Relaxed structures from a DFT study of NH3 adsorbed on Ir(111) precovered with 1.9 acac per nm²

They can include metastable forms and reference structures, such as a clean host or a free molecule. Learned potentials proposed many of the starting structures, and made any amorphous part.

A slab (C15H24Ir150NO6), relaxed in rev-vdW-DF2 with the first 100 atoms held:
196
Lattice="13.643 0 0 -6.8215 11.8152 0 0 0 30" pbc="T T F"
Ir 1.364 0.788 6
Ir 4.093 0.788 6
Ir 6.821 0.788 6
Ir 9.55 0.788 6
Ir 12.279 0.788 6
Ir 0 3.151 6
Ir 2.729 3.151 6
Ir 5.457 3.151 6
Ir 8.186 3.151 6
Ir 10.914 3.151 6
Ir -1.364 5.514 6
Ir 1.364 5.514 6
Ir 4.093 5.514 6
Ir 6.822 5.514 6
Ir 9.55 5.514 6
Ir -2.729 7.877 6
Ir 0 7.877 6
Ir 2.729 7.877 6
Ir 5.457 7.877 6
Ir 8.186 7.877 6
Ir -4.093 10.24 6
Ir -1.364 10.24 6
Ir 1.364 10.24 6
Ir 4.093 10.24 6
Ir 6.822 10.24 6
Ir 0 0 8.228
Ir 2.729 0 8.228
Ir 5.457 0 8.228
Ir 8.186 0 8.228
Ir 10.914 0 8.228
Ir -1.364 2.363 8.228
Ir 1.364 2.363 8.228
Ir 4.093 2.363 8.228
Ir 6.822 2.363 8.228
Ir 9.55 2.363 8.228
Ir -2.729 4.726 8.228
Ir 0 4.726 8.228
Ir 2.729 4.726 8.228
Ir 5.457 4.726 8.228
Ir 8.186 4.726 8.228
Ir -4.093 7.089 8.228
Ir -1.364 7.089 8.228
Ir 1.364 7.089 8.228
Ir 4.093 7.089 8.228
Ir 6.821 7.089 8.228
Ir -5.457 9.452 8.228
Ir -2.729 9.452 8.228
Ir 0 9.452 8.228
Ir 2.729 9.452 8.228
Ir 5.457 9.452 8.228
Ir 0 1.575 10.456
Ir 2.729 1.575 10.456
Ir 5.457 1.575 10.456
Ir 8.186 1.575 10.456
Ir 10.914 1.575 10.456
Ir -1.364 3.938 10.456
Ir 1.364 3.938 10.456
Ir 4.093 3.938 10.456
Ir 6.822 3.938 10.456
Ir 9.55 3.938 10.456
Ir -2.729 6.301 10.456
Ir 0 6.301 10.456
Ir 2.729 6.301 10.456
Ir 5.457 6.301 10.456
Ir 8.186 6.301 10.456
Ir -4.093 8.665 10.456
Ir -1.364 8.665 10.456
Ir 1.364 8.665 10.456
Ir 4.093 8.665 10.456
Ir 6.821 8.665 10.456
Ir -5.457 11.027 10.456
Ir -2.729 11.027 10.456
Ir 0 11.027 10.456
Ir 2.729 11.027 10.456
Ir 5.457 11.027 10.456
Ir 1.364 0.788 12.684
Ir 4.093 0.788 12.684
Ir 6.821 0.788 12.684
Ir 9.55 0.788 12.684
Ir 12.279 0.788 12.684
Ir 0 3.151 12.684
Ir 2.729 3.151 12.684
Ir 5.457 3.151 12.684
Ir 8.186 3.151 12.684
Ir 10.914 3.151 12.684
Ir -1.364 5.514 12.684
Ir 1.364 5.514 12.684
Ir 4.093 5.514 12.684
Ir 6.822 5.514 12.684
Ir 9.55 5.514 12.684
Ir -2.729 7.877 12.684
Ir 0 7.877 12.684
Ir 2.729 7.877 12.684
Ir 5.457 7.877 12.684
Ir 8.186 7.877 12.684
Ir -4.093 10.24 12.684
Ir -1.364 10.24 12.684
Ir 1.364 10.24 12.684
Ir 4.093 10.24 12.684
Ir 6.822 10.24 12.684
Ir 2.734 0.013 14.904
Ir 13.639 0.001 14.88
Ir 1.367 2.375 14.925
Ir 4.084 2.367 14.936
Ir 6.835 2.357 14.914
Ir 9.537 2.351 14.921
Ir 12.269 2.377 14.889
Ir -2.719 4.736 14.911
Ir -0.007 4.736 14.906
Ir 2.715 4.72 14.941
Ir 5.437 4.724 14.909
Ir 8.187 4.728 14.888
Ir -4.079 7.084 14.921
Ir -1.357 7.084 14.915
Ir 4.081 7.078 14.91
Ir 6.807 7.08 14.891
Ir -2.718 9.448 14.883
Ir 0.026 9.447 14.91
Ir 5.434 9.438 14.904
Ir 8.185 9.448 14.873
Ir -1.352 11.81 14.89
Ir 1.371 11.805 14.904
Ir 4.08 11.808 14.913
Ir 1.366 7.089 14.967
Ir 2.732 9.441 14.955
Ir -0.04 1.529 17.047
Ir 5.449 1.564 17.046
Ir 2.711 1.532 17.146
Ir 8.169 1.626 17.134
Ir 10.922 1.583 17.075
Ir 1.345 3.907 17.096
Ir 4.132 3.925 17.121
Ir 9.553 3.945 17.072
Ir 6.842 3.98 17.067
Ir -2.771 6.304 17.136
Ir -0.035 6.316 17.145
Ir 2.74 6.27 17.144
Ir 8.172 6.303 17.068
Ir -4.093 8.689 17.066
Ir -1.381 8.704 17.062
Ir 1.339 8.666 17.137
Ir 4.146 8.691 17.11
Ir 6.865 8.681 17.05
Ir -5.468 11.004 17.064
Ir -2.726 11.01 17.069
Ir 5.476 11.039 17.067
Ir -1.351 3.915 17.192
Ir 5.478 6.332 17.191
Ir 2.744 11.042 17.168
Ir -0.009 11.061 17.176
O 7.69 1.224 19.064
O 0.835 3.767 19.083
C -0.467 4.265 19.133
C 4.758 6.938 19.126
O 4.521 8.295 19.065
C 0.688 11.674 19.122
O 3.989 3.938 19.237
C -0.33 5.817 19.2
C 3.345 6.234 19.186
O -2.632 6.493 19.242
C 2.118 11.026 19.203
N 2.58 1.543 19.278
O 1.497 8.718 19.25
H 1.798 2.178 19.526
H 2.402 0.596 19.624
H 3.449 1.919 19.672
C 3.466 4.93 19.82
H 0.58 6.07 19.765
C -1.487 6.498 19.773
H 2.675 6.888 19.764
C 2.054 9.705 19.813
H 2.759 11.702 19.791
H 5.586 0.041 20.062
H -1.266 2.512 20.101
H 6.681 7.173 20.058
C 5.747 6.623 20.238
C -0.289 11.327 20.238
C -1.25 3.601 20.255
H 11.355 3.958 20.288
H 5.981 5.55 20.285
H -0.501 10.249 20.271
H -0.523 7.943 20.993
C -1.343 7.212 21.083
H 3.683 9.575 21.143
H -0.762 3.813 21.228
C 3.053 4.745 21.249
H 5.333 6.951 21.211
C 2.584 9.506 21.199
H 0.122 11.656 21.211
H 1.952 4.691 21.277
H -2.275 7.721 21.357
H 2.307 8.519 21.592
H 3.466 3.816 21.663
H 3.365 5.603 21.861
H -1.054 6.499 21.872
H 2.23 10.303 21.87

A slab (C15H24Ir150NO6), relaxed in rev-vdW-DF2 with the first 100 atoms held:
196
Lattice="13.643 0 0 -6.8215 11.8152 0 0 0 30" pbc="T T F"
Ir 1.364 0.788 6
Ir 4.093 0.788 6
Ir 6.821 0.788 6
Ir 9.55 0.788 6
Ir 12.279 0.788 6
Ir 0 3.151 6
Ir 2.729 3.151 6
Ir 5.457 3.151 6
Ir 8.186 3.151 6
Ir 10.914 3.151 6
Ir -1.364 5.514 6
Ir 1.364 5.514 6
Ir 4.093 5.514 6
Ir 6.822 5.514 6
Ir 9.55 5.514 6
Ir -2.729 7.877 6
Ir 0 7.877 6
Ir 2.729 7.877 6
Ir 5.457 7.877 6
Ir 8.186 7.877 6
Ir -4.093 10.24 6
Ir -1.364 10.24 6
Ir 1.364 10.24 6
Ir 4.093 10.24 6
Ir 6.822 10.24 6
Ir 0 0 8.228
Ir 2.729 0 8.228
Ir 5.457 0 8.228
Ir 8.186 0 8.228
Ir 10.914 0 8.228
Ir -1.364 2.363 8.228
Ir 1.364 2.363 8.228
Ir 4.093 2.363 8.228
Ir 6.822 2.363 8.228
Ir 9.55 2.363 8.228
Ir -2.729 4.726 8.228
Ir 0 4.726 8.228
Ir 2.729 4.726 8.228
Ir 5.457 4.726 8.228
Ir 8.186 4.726 8.228
Ir -4.093 7.089 8.228
Ir -1.364 7.089 8.228
Ir 1.364 7.089 8.228
Ir 4.093 7.089 8.228
Ir 6.821 7.089 8.228
Ir -5.457 9.452 8.228
Ir -2.729 9.452 8.228
Ir 0 9.452 8.228
Ir 2.729 9.452 8.228
Ir 5.457 9.452 8.228
Ir 0 1.575 10.456
Ir 2.729 1.575 10.456
Ir 5.457 1.575 10.456
Ir 8.186 1.575 10.456
Ir 10.914 1.575 10.456
Ir -1.364 3.938 10.456
Ir 1.364 3.938 10.456
Ir 4.093 3.938 10.456
Ir 6.822 3.938 10.456
Ir 9.55 3.938 10.456
Ir -2.729 6.301 10.456
Ir 0 6.301 10.456
Ir 2.729 6.301 10.456
Ir 5.457 6.301 10.456
Ir 8.186 6.301 10.456
Ir -4.093 8.665 10.456
Ir -1.364 8.665 10.456
Ir 1.364 8.665 10.456
Ir 4.093 8.665 10.456
Ir 6.821 8.665 10.456
Ir -5.457 11.027 10.456
Ir -2.729 11.027 10.456
Ir 0 11.027 10.456
Ir 2.729 11.027 10.456
Ir 5.457 11.027 10.456
Ir 1.364 0.788 12.684
Ir 4.093 0.788 12.684
Ir 6.821 0.788 12.684
Ir 9.55 0.788 12.684
Ir 12.279 0.788 12.684
Ir 0 3.151 12.684
Ir 2.729 3.151 12.684
Ir 5.457 3.151 12.684
Ir 8.186 3.151 12.684
Ir 10.914 3.151 12.684
Ir -1.364 5.514 12.684
Ir 1.364 5.514 12.684
Ir 4.093 5.514 12.684
Ir 6.822 5.514 12.684
Ir 9.55 5.514 12.684
Ir -2.729 7.877 12.684
Ir 0 7.877 12.684
Ir 2.729 7.877 12.684
Ir 5.457 7.877 12.684
Ir 8.186 7.877 12.684
Ir -4.093 10.24 12.684
Ir -1.364 10.24 12.684
Ir 1.364 10.24 12.684
Ir 4.093 10.24 12.684
Ir 6.822 10.24 12.684
Ir 0.001 0.008 14.868
Ir 2.74 0.003 14.906
Ir 5.451 0.003 14.909
Ir 8.193 0 14.914
Ir -1.36 2.383 14.915
Ir 1.374 2.372 14.939
Ir 4.091 2.355 14.916
Ir 6.812 2.358 14.892
Ir 9.55 2.376 14.898
Ir -2.729 4.737 14.907
Ir -0.003 4.717 14.948
Ir 5.438 4.715 14.914
Ir 8.194 4.735 14.91
Ir -4.085 7.081 14.9
Ir -1.357 7.076 14.928
Ir 1.358 7.072 14.903
Ir 4.079 7.081 14.892
Ir 6.835 7.079 14.915
Ir -5.448 9.449 14.885
Ir 0.017 9.44 14.929
Ir 2.712 9.448 14.926
Ir 5.452 9.449 14.874
Ir -2.714 9.462 14.908
Ir 4.082 11.811 14.907
Ir 2.73 4.718 14.952
Ir -4.098 8.683 17.047
Ir 4.151 8.669 17.05
Ir -0.009 1.525 17.063
Ir 2.712 1.526 17.142
Ir 8.18 1.592 17.076
Ir 10.912 1.552 17.058
Ir -1.373 3.89 17.115
Ir 1.379 3.915 17.123
Ir 6.856 3.938 17.056
Ir 4.143 3.977 17.129
Ir -2.746 6.345 17.143
Ir 5.45 6.329 17.064
Ir 8.152 6.3 17.129
Ir -1.361 8.667 17.071
Ir 1.364 8.695 17.123
Ir 6.824 8.686 17.066
Ir -5.491 11.007 17.059
Ir -2.706 11.004 17.132
Ir 5.478 11.019 17.065
Ir -0.006 11.06 17.071
Ir 5.467 1.601 17.198
Ir 9.571 3.929 17.189
Ir -0.003 6.293 17.156
Ir 2.734 6.357 17.177
Ir 2.737 11.04 17.159
C 4.705 2.184 19.134
O 4.51 3.551 19.078
O -1.906 3.787 19.076
C 10.452 4.304 19.128
C 2.028 6.93 19.131
O 1.793 8.297 19.087
C 3.292 1.529 19.191
O 1.206 3.926 19.214
C -3.044 5.851 19.199
C 0.614 6.244 19.198
O 8.295 6.514 19.237
O -2.963 11.012 19.248
N 2.73 10.927 19.296
H 2.492 9.95 19.554
H 2.619 2.207 19.739
C 9.456 6.575 19.737
H 3.656 11.174 19.657
H 2.031 11.572 19.676
C 3.263 0.188 19.762
C 0.711 4.919 19.813
H -2.132 6.095 19.765
H -0.034 6.905 19.798
H 3.961 7.145 20.048
H 6.617 2.35 20.113
H 9.639 2.57 20.114
H 3.276 5.513 20.226
C 3.03 6.586 20.221
H 5.847 0.745 20.302
C 5.661 1.828 20.263
C 9.66 3.659 20.257
H 8.627 4.033 20.286
H -3.328 8.266 20.673
H 1.448 0.169 20.85
C -4.01 7.441 20.948
C -4.308 11.769 21.038
H 5.229 2.16 21.227
H 10.151 3.876 21.226
C 0.298 4.711 21.237
H 2.626 6.878 21.21
H -0.803 4.679 21.263
H 8.672 7.858 21.27
H -4.201 10.731 21.375
H 0.683 3.755 21.614
H 2.851 0.652 21.819
H -3.534 6.882 21.768
H 0.632 5.544 21.871

A slab (C15H24Ir150NO6), relaxed in rev-vdW-DF2 with the first 100 atoms held:
196
Lattice="13.643 0 0 -6.8215 11.8152 0 0 0 30" pbc="T T F"
Ir 1.364 0.788 6
Ir 4.093 0.788 6
Ir 6.821 0.788 6
Ir 9.55 0.788 6
Ir 12.279 0.788 6
Ir 0 3.151 6
Ir 2.729 3.151 6
Ir 5.457 3.151 6
Ir 8.186 3.151 6
Ir 10.914 3.151 6
Ir -1.364 5.514 6
Ir 1.364 5.514 6
Ir 4.093 5.514 6
Ir 6.822 5.514 6
Ir 9.55 5.514 6
Ir -2.729 7.877 6
Ir 0 7.877 6
Ir 2.729 7.877 6
Ir 5.457 7.877 6
Ir 8.186 7.877 6
Ir -4.093 10.24 6
Ir -1.364 10.24 6
Ir 1.364 10.24 6
Ir 4.093 10.24 6
Ir 6.822 10.24 6
Ir 0 0 8.228
Ir 2.729 0 8.228
Ir 5.457 0 8.228
Ir 8.186 0 8.228
Ir 10.914 0 8.228
Ir -1.364 2.363 8.228
Ir 1.364 2.363 8.228
Ir 4.093 2.363 8.228
Ir 6.822 2.363 8.228
Ir 9.55 2.363 8.228
Ir -2.729 4.726 8.228
Ir 0 4.726 8.228
Ir 2.729 4.726 8.228
Ir 5.457 4.726 8.228
Ir 8.186 4.726 8.228
Ir -4.093 7.089 8.228
Ir -1.364 7.089 8.228
Ir 1.364 7.089 8.228
Ir 4.093 7.089 8.228
Ir 6.821 7.089 8.228
Ir -5.457 9.452 8.228
Ir -2.729 9.452 8.228
Ir 0 9.452 8.228
Ir 2.729 9.452 8.228
Ir 5.457 9.452 8.228
Ir 0 1.575 10.456
Ir 2.729 1.575 10.456
Ir 5.457 1.575 10.456
Ir 8.186 1.575 10.456
Ir 10.914 1.575 10.456
Ir -1.364 3.938 10.456
Ir 1.364 3.938 10.456
Ir 4.093 3.938 10.456
Ir 6.822 3.938 10.456
Ir 9.55 3.938 10.456
Ir -2.729 6.301 10.456
Ir 0 6.301 10.456
Ir 2.729 6.301 10.456
Ir 5.457 6.301 10.456
Ir 8.186 6.301 10.456
Ir -4.093 8.665 10.456
Ir -1.364 8.665 10.456
Ir 1.364 8.665 10.456
Ir 4.093 8.665 10.456
Ir 6.821 8.665 10.456
Ir -5.457 11.027 10.456
Ir -2.729 11.027 10.456
Ir 0 11.027 10.456
Ir 2.729 11.027 10.456
Ir 5.457 11.027 10.456
Ir 1.364 0.788 12.684
Ir 4.093 0.788 12.684
Ir 6.821 0.788 12.684
Ir 9.55 0.788 12.684
Ir 12.279 0.788 12.684
Ir 0 3.151 12.684
Ir 2.729 3.151 12.684
Ir 5.457 3.151 12.684
Ir 8.186 3.151 12.684
Ir 10.914 3.151 12.684
Ir -1.364 5.514 12.684
Ir 1.364 5.514 12.684
Ir 4.093 5.514 12.684
Ir 6.822 5.514 12.684
Ir 9.55 5.514 12.684
Ir -2.729 7.877 12.684
Ir 0 7.877 12.684
Ir 2.729 7.877 12.684
Ir 5.457 7.877 12.684
Ir 8.186 7.877 12.684
Ir -4.093 10.24 12.684
Ir -1.364 10.24 12.684
Ir 1.364 10.24 12.684
Ir 4.093 10.24 12.684
Ir 6.822 10.24 12.684
Ir 0.003 0.004 14.879
Ir 2.735 0.018 14.897
Ir 5.465 0.005 14.912
Ir 8.177 0.001 14.912
Ir 10.913 0.003 14.888
Ir -1.367 2.381 14.892
Ir 1.373 2.377 14.927
Ir 6.817 2.355 14.915
Ir 9.54 2.36 14.895
Ir -2.719 4.735 14.909
Ir 0 4.735 14.907
Ir 2.729 4.713 14.948
Ir 8.167 4.716 14.914
Ir -4.079 7.079 14.915
Ir -1.355 7.08 14.901
Ir 1.373 7.075 14.928
Ir 4.086 7.073 14.903
Ir 6.809 7.079 14.893
Ir 2.743 9.439 14.93
Ir 5.438 9.438 14.908
Ir 8.184 9.446 14.873
Ir -2.721 9.451 14.884
Ir 0.015 9.461 14.908
Ir 4.097 2.361 14.971
Ir 5.457 4.712 14.951
Ir -0.04 1.532 17.048
Ir -1.369 8.683 17.049
Ir 2.702 1.53 17.145
Ir 10.916 1.575 17.076
Ir 1.35 3.913 17.097
Ir 4.121 3.936 17.128
Ir 9.587 3.939 17.054
Ir 6.875 3.978 17.129
Ir -2.762 6.299 17.128
Ir -0.016 6.344 17.148
Ir 8.182 6.333 17.064
Ir -4.092 8.682 17.067
Ir 1.373 8.665 17.069
Ir 4.112 8.718 17.14
Ir 6.861 8.684 17.052
Ir -5.47 11.004 17.059
Ir -2.749 10.991 17.061
Ir 0.024 11 17.13
Ir 5.465 11.049 17.066
Ir 2.747 11.06 17.073
Ir 5.466 1.523 17.155
Ir 8.204 1.602 17.192
Ir -1.34 3.927 17.192
Ir 2.73 6.302 17.156
Ir 5.465 6.357 17.169
C 7.482 2.196 19.131
O 7.256 3.555 19.077
O 0.837 3.784 19.083
C -0.464 4.293 19.132
C 4.777 6.952 19.123
O 4.566 8.309 19.073
C 6.067 1.507 19.201
O 3.956 3.971 19.233
C -0.313 5.835 19.206
C 3.346 6.277 19.196
O -2.616 6.507 19.241
O -0.164 10.999 19.242
N 2.53 1.554 19.273
H 1.758 2.21 19.504
H 2.32 0.614 19.617
H 3.399 1.913 19.683
C -1.452 6.574 19.733
C 6.132 0.182 19.809
H 5.433 2.184 19.798
C 3.449 4.969 19.824
H 0.6 6.081 19.77
H 2.71 6.952 19.793
H 6.71 7.154 20.036
H 9.401 2.4 20.081
H -1.29 2.552 20.106
C 8.458 1.861 20.248
H 6.016 5.524 20.217
C 5.778 6.598 20.211
H 8.676 0.784 20.289
C -1.252 3.641 20.256
H -2.281 4.024 20.295
H -0.578 8.283 20.619
C -1.263 7.47 20.921
H 8.038 2.191 21.218
H -0.757 3.848 21.226
H 5.378 6.899 21.199
H -2.221 7.902 21.235
H -2.322 11.781 21.162
C -1.218 11.779 21.197
H 1.944 4.726 21.294
C 3.044 4.779 21.254
H -0.888 10.811 21.591
H 3.458 3.846 21.66
H -0.787 6.93 21.753
H 5.911 0.78 21.868
H 3.363 5.633 21.868
